Relaxed surfaces of TiSi2O6 (P-1)

Miller indices refer to the conventional cell with roughly a = 5.3 Å, b = 5.3 Å, c = 9.6 Å, alpha = 85.8°, beta = 100.5°, gamma = 120.1°. A slab's termination, or an adsorbate's site, needn't be the most stable one. Unless it was free, the lattice is the bulk crystal's, which may come from another functional.

A (001) slab (24 O, 8 Si and 4 Ti atoms), relaxed in r2SCAN:
36
Lattice="5.2499 0 0 -2.587 4.5651 0 0 0 30.8835" pbc="T T F"
O 3.117 0.945 7.348
O -0.716 3.177 7.348
O 0.483 0.832 7.547
Si 1.865 0.113 7.939
Si -0.824 1.678 7.939
O 2.051 0.044 9.575
O -0.977 1.807 9.575
O 1.626 2.794 9.629
Ti 2.511 1.602 10.705
Ti 0.153 2.975 10.706
O 1.039 1.785 11.782
O 3.642 2.769 11.834
O 0.608 4.533 11.838
Si 3.486 2.9 13.469
Si 0.798 4.467 13.475
O 2.199 3.779 13.857
O 3.346 1.404 14.059
O -0.438 3.607 14.062
O -0.156 1.779 16.824
O 1.041 4.14 16.821
O -1.596 3.969 17.027
Si 4.953 0.283 17.414
Si -0.195 3.281 17.409
O 4.798 0.413 19.049
O -0.005 3.214 19.046
O 2.151 1.397 19.101
Ti 3.037 0.207 20.177
Ti 0.679 1.58 20.179
O 1.564 0.389 21.254
O 4.167 1.376 21.308
O 1.138 3.139 21.308
Si 4.014 1.504 22.944
Si 1.325 3.07 22.945
O 2.707 2.351 23.336
O 3.906 0.005 23.535
O 0.073 2.237 23.535
